Relaxed structures from a DFT study of the Al adatom on Al-terminated Cmmm Al2Ti(001)

They can include metastable forms and reference structures, such as a clean host or a free molecule. Learned potentials proposed many of the starting structures, and made any amorphous part.

The clean face (11 Al and 4 Ti atoms), relaxed in r2SCAN with the first 6 atoms held:
15
Lattice="3.9137 0 0 1.9569 6.0374 0 0 0 23" pbc="T T F"
Al 0 0 6.5
Al 1.957 2.083 6.5
Al 3.914 3.954 6.5
Al 1.957 0 8.496
Ti 3.914 1.889 8.496
Ti 1.957 4.149 8.496
Al 0 0 10.487
Al 1.957 2.084 10.479
Al 3.914 3.954 10.479
Al 1.957 0 12.481
Ti 3.914 1.899 12.47
Ti 1.957 4.139 12.47
Al 1.957 1.986 14.387
Al 3.914 4.051 14.387
Al 0 0 14.525

A slab (55 Al and 20 Ti atoms), relaxed in r2SCAN with the first 30 atoms held:
75
Lattice="9.7843 -6.0374 0 9.7843 6.0374 0 0 0 23" pbc="T T F"
Al 7.828 -3.954 6.5
Al 11.741 -3.954 6.5
Al 5.871 -2.083 6.5
Al 9.784 -2.083 6.5
Al 13.698 -2.083 6.5
Al 0 0 6.5
Al 3.914 0 6.5
Al 7.827 0 6.5
Al 11.741 0 6.5
Al 15.655 0 6.5
Al 5.871 2.083 6.5
Al 9.784 2.083 6.5
Al 13.698 2.083 6.5
Al 7.828 3.954 6.5
Al 11.741 3.954 6.5
Ti 9.784 -4.149 8.496
Ti 3.914 -1.889 8.496
Ti 7.827 -1.889 8.496
Ti 11.741 -1.889 8.496
Ti 15.655 -1.889 8.496
Al 1.957 0 8.496
Al 5.871 0 8.496
Al 9.784 0 8.496
Al 13.698 0 8.496
Al 17.612 0 8.496
Ti 3.914 1.889 8.496
Ti 7.827 1.889 8.496
Ti 11.741 1.889 8.496
Ti 15.655 1.889 8.496
Ti 9.784 4.149 8.496
Al 7.828 -3.953 10.48
Al 11.741 -3.953 10.48
Al 5.871 -2.084 10.48
Al 9.784 -2.084 10.48
Al 13.698 -2.084 10.48
Al 0 0 10.488
Al 3.914 0 10.488
Al 7.827 0 10.488
Al 11.741 0 10.488
Al 15.655 0 10.488
Al 5.871 2.084 10.48
Al 9.784 2.084 10.48
Al 13.698 2.084 10.48
Al 7.827 3.953 10.48
Al 11.741 3.953 10.48
Ti 9.784 -4.139 12.471
Ti 3.914 -1.898 12.471
Ti 7.827 -1.898 12.471
Ti 11.741 -1.898 12.471
Ti 15.655 -1.898 12.471
Al 1.957 0 12.484
Al 5.871 0 12.484
Al 9.784 0 12.484
Al 13.698 0 12.484
Al 17.612 0 12.484
Ti 3.914 1.898 12.471
Ti 7.827 1.898 12.471
Ti 11.741 1.898 12.471
Ti 15.655 1.898 12.471
Ti 9.784 4.139 12.471
Al 7.827 -4.05 14.39
Al 11.741 -4.05 14.39
Al 5.871 -1.988 14.39
Al 9.784 -1.987 14.39
Al 13.698 -1.988 14.39
Al 5.871 1.988 14.39
Al 9.784 1.988 14.39
Al 13.698 1.988 14.39
Al 7.827 4.05 14.39
Al 11.741 4.05 14.39
Al 0 0 14.527
Al 3.914 0 14.527
Al 7.827 0 14.527
Al 11.741 0 14.527
Al 15.655 0 14.527

A slab (56 Al and 20 Ti atoms), relaxed in r2SCAN with the first 30 atoms held:
76
Lattice="9.7843 -6.0374 0 9.7843 6.0374 0 0 0 23" pbc="T T F"
Al 7.828 -3.954 6.5
Al 11.741 -3.954 6.5
Al 5.871 -2.083 6.5
Al 9.784 -2.083 6.5
Al 13.698 -2.083 6.5
Al 0 0 6.5
Al 3.914 0 6.5
Al 7.827 0 6.5
Al 11.741 0 6.5
Al 15.655 0 6.5
Al 5.871 2.083 6.5
Al 9.784 2.083 6.5
Al 13.698 2.083 6.5
Al 7.828 3.954 6.5
Al 11.741 3.954 6.5
Ti 9.784 -4.149 8.496
Ti 3.914 -1.889 8.496
Ti 7.827 -1.889 8.496
Ti 11.741 -1.889 8.496
Ti 15.655 -1.889 8.496
Al 1.957 0 8.496
Al 5.871 0 8.496
Al 9.784 0 8.496
Al 13.698 0 8.496
Al 17.612 0 8.496
Ti 3.914 1.889 8.496
Ti 7.827 1.889 8.496
Ti 11.741 1.889 8.496
Ti 15.655 1.889 8.496
Ti 9.784 4.149 8.496
Al 7.835 -3.951 10.474
Al 11.741 -3.954 10.473
Al 5.878 -2.084 10.481
Al 9.791 -2.077 10.486
Al 13.692 -2.077 10.486
Al 3.913 -0.009 10.481
Al 7.839 -0.005 10.492
Al 11.741 0.007 10.509
Al 15.643 -0.005 10.492
Al 5.863 2.086 10.474
Al 9.789 2.079 10.485
Al 13.694 2.079 10.485
Al 11.741 3.949 10.477
Al 7.82 3.953 10.481
Al 9.785 6.028 10.481
Ti 9.803 -4.154 12.441
Ti 3.895 1.884 12.441
Ti 7.8 1.913 12.438
Ti 15.683 1.913 12.439
Ti 3.914 -1.906 12.458
Ti 7.865 -1.902 12.506
Ti 11.741 -1.901 12.486
Ti 15.618 -1.902 12.506
Al 1.957 -0.01 12.482
Al 5.873 -0.008 12.472
Al 9.782 0.016 12.547
Al 13.7 0.016 12.547
Al 17.609 -0.008 12.472
Ti 11.741 1.907 12.524
Ti 9.784 4.132 12.457
Al 7.858 -4.069 14.354
Al 5.886 -1.978 14.369
Al 5.84 1.968 14.354
Al 9.731 2.016 14.416
Al 13.751 2.016 14.416
Al 7.812 4.06 14.369
Al 11.741 4.057 14.398
Al 11.741 -4.005 14.462
Al 9.789 -2.045 14.467
Al 13.693 -2.045 14.467
Al 3.905 -0.011 14.507
Al 7.791 0.05 14.524
Al 15.691 0.05 14.524
Al 9.793 6.026 14.507
Al 11.741 0.079 14.648
Al 11.741 -2.004 16.186

A slab (56 Al and 20 Ti atoms), relaxed in r2SCAN with the first 30 atoms held:
76
Lattice="9.7843 -6.0374 0 9.7843 6.0374 0 0 0 23" pbc="T T F"
Al 7.828 -3.954 6.5
Al 11.741 -3.954 6.5
Al 5.871 -2.083 6.5
Al 9.784 -2.083 6.5
Al 13.698 -2.083 6.5
Al 0 0 6.5
Al 3.914 0 6.5
Al 7.827 0 6.5
Al 11.741 0 6.5
Al 15.655 0 6.5
Al 5.871 2.083 6.5
Al 9.784 2.083 6.5
Al 13.698 2.083 6.5
Al 7.828 3.954 6.5
Al 11.741 3.954 6.5
Ti 9.784 -4.149 8.496
Ti 3.914 -1.889 8.496
Ti 7.827 -1.889 8.496
Ti 11.741 -1.889 8.496
Ti 15.655 -1.889 8.496
Al 1.957 0 8.496
Al 5.871 0 8.496
Al 9.784 0 8.496
Al 13.698 0 8.496
Al 17.612 0 8.496
Ti 3.914 1.889 8.496
Ti 7.827 1.889 8.496
Ti 11.741 1.889 8.496
Ti 15.655 1.889 8.496
Ti 9.784 4.149 8.496
Al 7.824 -3.955 10.473
Al 11.746 -3.95 10.473
Al 5.866 -2.087 10.473
Al 9.788 -2.083 10.473
Al 13.698 -2.077 10.49
Al 0 0 10.475
Al 3.914 0 10.486
Al 7.827 0 10.475
Al 11.76 0 10.509
Al 15.636 0 10.509
Al 5.866 2.087 10.473
Al 9.788 2.083 10.473
Al 13.698 2.077 10.49
Al 7.824 3.955 10.473
Al 11.746 3.95 10.473
Ti 9.788 -4.142 12.436
Ti 7.823 -1.895 12.436
Ti 7.823 1.895 12.436
Ti 9.788 4.142 12.436
Ti 3.914 -1.908 12.465
Ti 11.73 -1.912 12.485
Ti 15.667 -1.912 12.484
Al 1.963 0 12.476
Al 5.864 0 12.476
Al 9.779 0 12.486
Al 17.617 0 12.485
Ti 3.914 1.908 12.465
Ti 11.73 1.912 12.485
Ti 15.666 1.912 12.484
Al 13.698 0 12.689
Al 7.842 -4.024 14.367
Al 11.725 -4.044 14.374
Al 5.887 -1.994 14.375
Al 9.769 -2.014 14.367
Al 5.887 1.994 14.375
Al 9.77 2.014 14.367
Al 7.842 4.024 14.367
Al 11.725 4.044 14.375
Al 13.699 -2.072 14.515
Al 0.014 0 14.506
Al 3.913 0 14.504
Al 7.813 0 14.506
Al 13.698 2.072 14.516
Al 11.574 0 14.672
Al 15.821 0 14.671
Al 13.698 0 16.151
